Relaxed surfaces of Fe2F9 (R32)

Miller indices refer to the conventional cell with roughly a = 8.3 Å, c = 13.1 Å. A slab's termination, or an adsorbate's site, needn't be the most stable one. Unless it was free, the lattice is the bulk crystal's, which may come from another functional.

A (0001) slab (54 F and 12 Fe atoms, net moment 44.5 μB), relaxed in r2SCAN+U with the first 22 atoms held:
66
Lattice="8.2814 0 0 -4.1407 7.1719 0 0 0 26.3575" pbc="T T F"
F 1.311 3.904 11.527
F -1.416 4.085 11.527
F 0.105 6.355 11.527
F 5.463 1.373 11.578
F 0.13 1.696 11.611
F 2.598 1.754 11.578
F 4.361 4.045 11.578
F -2.736 6.212 11.611
F 2.607 6.436 11.611
Fe 5.578 0 12.602
Fe 1.352 2.342 12.602
Fe -2.789 4.83 12.602
F 6.748 0.736 13.593
F 1.404 0.96 13.593
F 0.22 3.127 13.627
F -1.543 5.417 13.627
F 4.27 5.476 13.593
F 1.322 5.799 13.627
F 4.245 0.817 13.678
F 2.725 3.087 13.678
F 5.452 3.268 13.678
Fe 4.141 2.391 14.831
F 5.534 1.364 7.011
F 2.555 1.697 7.011
F 4.333 4.111 7.011
F 1.339 3.846 7.083
F -1.479 4.089 7.083
F 0.14 6.408 7.083
F 0.076 1.767 7.155
F -2.648 6.222 7.155
F 2.572 6.354 7.155
Fe 5.489 0.024 8.047
Fe 1.418 2.406 8.047
Fe 5.516 4.741 8.047
F 4.249 0.715 9.045
F 2.636 3.135 9.045
F 5.538 3.322 9.045
F 6.705 0.672 9.099
F 1.37 1.029 9.099
F 4.347 5.47 9.099
F 0.135 3.219 9.233
F -1.42 5.445 9.233
F 1.285 5.679 9.233
Fe 0 4.781 10.322
F 5.361 1.463 16.045
F 2.727 1.798 16.045
F 4.334 3.911 16.045
F 0.177 1.672 16.063
F -2.781 6.183 16.063
F 2.604 6.489 16.063
F -1.439 3.929 16.184
F 1.458 3.962 16.184
F -0.019 6.453 16.184
Fe 0 0 16.945
Fe 1.473 2.607 17.21
Fe -2.62 4.592 17.21
Fe 1.146 7.144 17.21
F 6.787 0.677 18.064
F 1.333 0.955 18.064
F 4.302 5.54 18.064
F 0.205 3.18 18.205
F -1.489 5.404 18.205
F 1.284 5.759 18.205
F 4.205 0.82 18.271
F 2.748 3.12 18.271
F 5.469 3.232 18.271

A (10-10) slab (90 F and 20 Fe atoms, net moment 70 μB), relaxed in r2SCAN+U with the first 40 atoms held:
110
Lattice="8.2814 0 0 0 13.3706 0 0 0 26.7283" pbc="T T F"
F 1.543 7.71 11.61
F 1.416 3.304 11.67
F 3.92 3.253 11.71
F 4.011 7.676 11.668
F 1.534 12.133 11.71
F 4.036 12.218 11.79
F 6.971 3.304 11.851
F 6.877 12.133 11.934
F 6.959 7.71 11.992
F 2.818 10.118 12.346
F 2.736 5.694 12.404
F 2.83 1.153 12.486
F 8.177 5.61 12.548
F 8.061 1.204 12.628
F 5.675 5.694 12.628
F 5.556 1.153 12.668
F 5.684 10.118 12.728
F 8.152 10.151 12.67
Fe 6.929 11.142 13.315
Fe 4.141 0 13.364
Fe 6.929 2.228 13.413
Fe 6.845 6.685 13.364
F 5.684 3.253 14
F 8.152 3.22 14.058
F 5.675 7.676 14.1
F 5.556 12.218 14.061
F 8.061 12.166 14.101
F 8.177 7.761 14.181
F 2.83 12.218 14.242
F 2.736 7.676 14.325
F 2.818 3.253 14.382
F 6.959 5.661 14.737
F 6.877 1.237 14.794
F 4.036 1.153 14.938
F 6.971 10.067 14.877
F 1.534 1.237 15.019
F 3.92 10.118 15.018
F 1.543 5.661 15.119
F 4.011 5.694 15.06
F 1.416 10.067 15.058
F 6.711 11.725 6.39
F 6.869 7.575 7.036
F 7.254 2.793 7.053
F 3.613 9.002 7.17
F 4.522 12.189 7.349
F 6.336 0.523 7.671
F 8.216 5.618 7.762
F 5.743 5.563 7.899
Fe 6.118 12.014 7.975
F 0.462 1.172 8.055
F 5.814 10.232 8.24
Fe 7.003 6.599 8.424
Fe 7.267 1.906 8.527
F 7.714 11.874 8.599
Fe 4.321 8.935 8.755
F 5.783 2.67 8.966
F 5.66 7.674 9.231
F 8.14 7.663 9.151
F 8.189 3.271 9.379
F 2.745 3.169 9.521
F 2.902 7.746 9.466
F 2.798 12.154 9.593
F 5.536 12.363 9.558
F 7.238 1.015 9.998
F 7.046 5.577 10.021
F 3.924 5.646 10.244
F 1.552 10.148 10.22
F 4.076 10.118 10.218
F 4.027 1.213 10.299
F 1.422 5.601 10.271
F 1.564 1.174 10.384
Fe 2.807 2.212 10.924
Fe 0.013 4.437 10.984
Fe 2.791 6.682 11.018
Fe 2.697 11.153 10.98
Fe 2.697 2.218 15.749
Fe 2.791 6.689 15.71
Fe 0.013 8.933 15.744
Fe 2.807 11.159 15.804
F 1.564 12.197 16.345
F 4.027 12.157 16.429
F 1.552 3.222 16.508
F 4.076 3.252 16.511
F 3.924 7.725 16.485
F 1.422 7.769 16.458
F 7.046 7.793 16.707
F 7.238 12.356 16.73
F 2.798 1.217 17.135
F 5.536 1.007 17.17
F 2.745 10.202 17.207
F 2.902 5.625 17.263
F 8.189 10.099 17.349
F 5.66 5.697 17.497
F 8.14 5.708 17.577
F 5.783 10.7 17.762
Fe 4.321 4.436 17.974
F 7.714 1.496 18.129
Fe 7.267 11.464 18.201
Fe 7.003 6.771 18.304
F 5.814 3.139 18.488
F 0.462 12.198 18.673
Fe 6.118 1.356 18.753
F 5.743 7.807 18.829
F 8.216 7.753 18.967
F 6.336 12.848 19.057
F 4.522 1.181 19.379
F 3.613 4.368 19.559
F 6.869 5.795 19.692
F 7.254 10.578 19.675
F 6.711 1.646 20.338

A (0001) slab (54 F and 12 Fe atoms, net moment 44.7 μB), relaxed in r2SCAN+U with the first 31 atoms held:
66
Lattice="8.2814 0 0 -4.1407 7.1719 0 0 0 27.4595" pbc="T T F"
F 5.463 1.373 11.527
F 2.598 1.754 11.527
F 1.311 3.904 11.476
F 4.361 4.045 11.527
F -1.416 4.085 11.476
F 0.105 6.355 11.476
F 0.13 1.696 11.56
F -2.736 6.212 11.56
F 2.607 6.436 11.56
Fe 5.578 0 12.551
Fe 1.352 2.342 12.551
Fe -2.789 4.83 12.551
F 6.748 0.736 13.542
F 1.404 0.96 13.542
F 4.27 5.476 13.542
F 4.245 0.817 13.627
F 0.22 3.127 13.576
F 2.725 3.087 13.627
F 5.452 3.268 13.627
F -1.543 5.417 13.576
F 1.322 5.799 13.576
Fe 4.141 2.391 14.78
F 5.452 1.513 15.933
F 2.725 1.694 15.933
F 4.245 3.965 15.933
F 0.22 1.654 15.984
F 1.404 3.821 16.017
F -1.534 4.045 16.017
F -2.818 6.154 15.984
F 0.13 6.478 16.017
F 2.598 6.536 15.984
F 0.179 1.642 6.848
F 1.447 3.709 6.841
F -1.652 4.065 6.841
F -2.809 6.196 6.848
F 2.63 6.506 6.848
F 0.205 6.571 6.841
Fe 1.262 2.396 7.979
Fe -2.697 4.881 7.979
Fe 1.435 7.067 7.979
F 4.342 0.813 8.8
F 2.674 3.005 8.8
F 5.406 3.354 8.8
F 6.786 0.759 8.875
F 1.405 0.915 8.875
F 4.231 5.497 8.875
F -0.021 3.228 9.191
F 1.355 5.54 9.191
F -1.334 5.576 9.191
Fe 0 4.781 10.305
Fe 1.347 2.439 17
Fe -2.702 4.786 17
Fe 1.355 7.119 17
F 0.13 3.088 17.997
F -1.531 5.515 17.997
F 1.401 5.741 17.997
F 4.408 0.743 18.064
F 6.93 0.693 18.065
F 1.276 0.824 18.065
F 2.58 2.983 18.064
F 5.434 3.446 18.064
F 4.216 5.655 18.065
Fe 0 0 19.195
F -0.117 1.431 20.12
F 2.96 6.355 20.12
F -2.842 6.558 20.12

A (01-12) slab (54 F and 12 Fe atoms, net moment 44 μB), relaxed in r2SCAN+U with the first 29 atoms held:
66
Lattice="6.5364 0 0 0 8.2814 0 0 0 28.614" pbc="T T F"
F 3.679 6.866 11.397
F 3.812 1.311 11.52
F 3.674 4.361 11.461
Fe 2.401 5.493 11.675
F 0.993 1.322 11.764
F 1.253 4.27 11.96
F 1.273 6.739 12.024
F 5.349 2.598 13.023
F 5.369 0.13 13.087
F 5.628 5.463 13.284
Fe 4.221 1.352 13.372
F 2.81 5.452 13.527
F 2.948 0.22 13.586
F 2.942 2.725 13.65
F 0.728 4.245 14.739
F 0.612 6.748 14.745
F 0.776 1.404 14.898
F 4.556 1.404 15.039
Fe 2.666 4.141 14.969
Fe 5.934 5.578 14.969
F 4.603 4.245 15.199
F 4.72 6.748 15.192
F 2.389 2.725 16.287
F 2.383 0.22 16.352
F 2.522 5.452 16.411
Fe 1.11 1.352 16.565
F 6.239 5.463 16.654
F 6.499 0.13 16.85
F 6.519 2.598 16.914
F 1.842 2.983 6.018
F 2.708 2.366 6.925
F 0.013 4.225 7.902
F 0.034 6.633 7.98
F 0.394 1.194 8.379
F 4.18 4.354 8.376
Fe 5.507 5.413 8.529
F 4.067 1.133 8.689
F 4.289 6.743 8.823
F 1.891 2.536 9.803
F 1.978 0.02 9.887
F 2.065 5.53 10
Fe 3.959 0.042 10.067
Fe 0.688 1.356 10.068
F 5.999 2.534 10.24
F 5.903 5.303 10.164
F 5.927 0.018 10.343
F 4.361 6.881 17.953
F 4.156 4.374 18.096
Fe 3.127 5.729 18.227
F 4.344 1.53 18.315
F 1.521 1.362 18.405
F 1.895 7.037 18.516
F 1.809 4.647 19.179
F 5.95 0.188 19.699
F 5.884 2.709 19.82
Fe 1.395 0.151 19.963
Fe 4.675 1.524 20.003
F 3.392 0.195 20.148
F 3.454 2.725 20.313
F 3.609 5.739 20.302
Fe 2.126 5.011 21.011
F 1.281 6.745 20.991
F 1.287 1.276 21.307
F 0.74 4.149 21.463
F 4.973 1.342 21.683
F 2.857 4.894 22.545

A (11-20) slab (54 F and 12 Fe atoms, net moment 43.9 μB), relaxed in r2SCAN+U with the first 28 atoms held:
66
Lattice="6.5364 0 0 2.5804 9.7804 0 0 0 26.5621" pbc="T T F"
F 4.482 0.223 11.092
F 5.143 2.945 11.083
F 3.973 6.836 11.083
F 4.634 9.557 11.092
F 1.013 3.572 11.211
F 8.103 6.208 11.211
Fe 1.29 4.89 12.626
F 3.228 4.66 12.731
F 5.889 5.12 12.731
F 6.819 1.383 12.847
F 2.703 1.882 12.756
F 6.414 7.899 12.756
F 2.298 8.397 12.847
F 4.864 3.205 13.949
F 1.146 3.448 13.937
F 7.971 6.332 13.937
F 4.253 6.575 13.949
F 4.647 0.07 14.031
Fe 1.555 1.597 13.978
Fe 7.561 8.184 13.978
F 4.47 9.71 14.031
Fe 4.558 4.89 14.063
F 2.683 1.946 15.224
F 3.344 4.667 15.233
F 5.773 5.113 15.233
F 6.434 7.835 15.224
F 6.813 1.318 15.351
F 2.304 8.462 15.351
F 0.001 0.003 6.856
Fe 0 0.001 8.601
F 4.579 0.2 8.603
F 5.133 3.053 8.601
F 3.984 6.726 8.601
F 4.538 9.581 8.603
F 0.998 3.544 8.701
F 8.119 6.236 8.701
F 6.7 1.495 9.787
F 2.977 1.693 9.808
Fe 6.267 3.332 9.841
Fe 2.85 6.449 9.841
F 6.14 8.088 9.808
F 2.417 8.285 9.785
Fe 3.268 0 9.922
F 3.188 4.786 9.915
F 5.929 4.994 9.914
Fe 6.515 0.018 16.763
F 4.561 0.216 16.873
F 4.515 9.552 16.872
F 5.068 3.066 17.045
F 0.949 3.509 17.009
F 1.638 6.097 17.055
F 4.044 6.494 17.122
F 6.638 1.412 18.085
F 2.959 1.664 18.128
F 6.12 8.062 18.083
F 2.447 8.459 18.111
Fe 5.83 9.753 18.212
Fe 6.3 3.268 18.257
Fe 2.76 6.553 18.298
F 5.978 4.932 18.389
F 4.457 0.159 19.396
F 1.025 3.323 19.445
F 4.621 9.531 19.39
F 5.159 2.886 19.502
F 8.103 6.233 19.519
F 3.957 6.58 19.563

A (0001) slab (108 F and 24 Fe atoms, net moment 85.9 μB), relaxed in r2SCAN+U:
132
Lattice="8.2814 0 0 0 14.3437 0 0 0 27.5106" pbc="T T F"
F 4.355 4.077 8.129
F 5.34 1.373 8.238
F 2.597 1.754 8.175
F 1.369 3.882 8.155
F 6.832 4.055 8.197
F 0.205 6.399 8.225
F 1.447 8.545 8.167
F 6.748 8.898 8.209
F 4.127 13.532 8.161
F 0.129 1.649 8.277
F 5.65 6.199 8.257
F 2.634 6.357 8.302
F 4.26 8.924 8.337
F 5.479 11.031 8.297
F 0.193 11.138 8.272
F 2.651 11.153 8.271
F 1.34 13.334 8.341
F 6.766 13.636 8.286
Fe 5.214 0.006 9.228
Fe 1.489 2.558 9.181
Fe 5.549 4.735 9.153
Fe 1.408 7.187 9.192
Fe 5.58 9.568 9.237
Fe 1.424 11.718 9.273
Fe 8.215 14.331 9.316
F 1.334 1.013 10.234
F 2.687 3.189 10.183
F 5.59 3.314 10.169
F 4.387 5.443 10.218
F 0.16 7.86 10.197
F 6.741 0.639 10.308
F 4.076 0.725 10.307
F 0.205 3.24 10.292
F 6.908 5.452 10.34
F 2.602 7.834 10.265
F 5.549 8.209 10.294
F 6.756 10.346 10.265
F 1.381 10.39 10.306
F 0.171 12.653 10.303
F 1.335 5.643 10.383
F 4.241 10.39 10.449
F 2.667 12.519 10.388
F 5.302 12.877 10.355
Fe 8.278 4.885 11.493
Fe 4.154 11.858 11.609
F 1.296 3.898 12.637
F 6.889 4.103 12.646
F 5.437 1.343 12.692
F 0.106 1.698 12.724
F 2.571 1.757 12.672
F 4.386 4.063 12.676
F 5.566 6.238 12.718
F 0.12 6.394 12.689
F 2.636 6.449 12.746
F 2.712 11.227 12.747
F 4.221 13.497 12.707
F 1.363 8.563 12.755
F 4.292 8.87 12.809
F 6.753 8.917 12.772
F 5.484 11.083 12.753
F 0.212 11.211 12.764
F 1.401 13.361 12.799
F 6.72 13.584 12.779
Fe 1.335 2.363 13.702
Fe 5.518 4.853 13.698
Fe 5.541 0 13.755
Fe 1.476 7.172 13.755
Fe 5.518 9.49 13.813
Fe 1.335 11.98 13.809
F 6.72 0.759 14.732
F 1.401 0.983 14.711
F 0.212 3.133 14.746
F 6.753 5.427 14.738
F 4.292 5.474 14.702
F 4.221 0.846 14.803
F 2.712 3.116 14.763
F 5.484 3.26 14.758
F 1.363 5.781 14.756
F 2.636 7.894 14.764
F 0.12 7.95 14.822
F 5.566 8.106 14.792
F 4.386 10.281 14.834
F 0.106 12.646 14.787
F 2.571 12.587 14.839
F 5.437 13.001 14.818
F 6.889 10.24 14.864
F 1.296 10.446 14.874
Fe 4.154 2.486 15.902
Fe 8.278 9.459 16.017
F 2.667 1.825 17.122
F 4.241 3.954 17.062
F 1.335 8.701 17.128
F 5.302 1.467 17.156
F 0.171 1.69 17.207
F 1.381 3.953 17.205
F 6.756 3.998 17.246
F 5.549 6.135 17.216
F 2.602 6.51 17.246
F 6.908 8.892 17.171
F 0.205 11.104 17.219
F 4.076 13.619 17.204
F 6.741 13.705 17.203
F 0.16 6.484 17.313
F 4.387 8.901 17.293
F 5.59 11.03 17.341
F 2.687 11.155 17.328
F 1.334 13.331 17.276
Fe 8.215 0.012 18.194
Fe 1.424 2.626 18.237
Fe 5.58 4.776 18.273
Fe 1.408 7.157 18.319
Fe 1.489 11.786 18.329
Fe 5.214 14.338 18.282
Fe 5.549 9.609 18.358
F 6.766 0.708 19.224
F 1.34 1.009 19.169
F 0.193 3.206 19.239
F 2.651 3.191 19.239
F 5.479 3.313 19.214
F 4.26 5.42 19.173
F 2.634 7.987 19.208
F 0.129 12.695 19.234
F 4.127 0.812 19.35
F 6.748 5.446 19.301
F 1.447 5.799 19.344
F 0.205 7.945 19.285
F 5.65 8.144 19.254
F 6.832 10.288 19.314
F 2.597 12.59 19.336
F 5.34 12.971 19.272
F 4.355 10.267 19.382
F 1.369 10.461 19.356
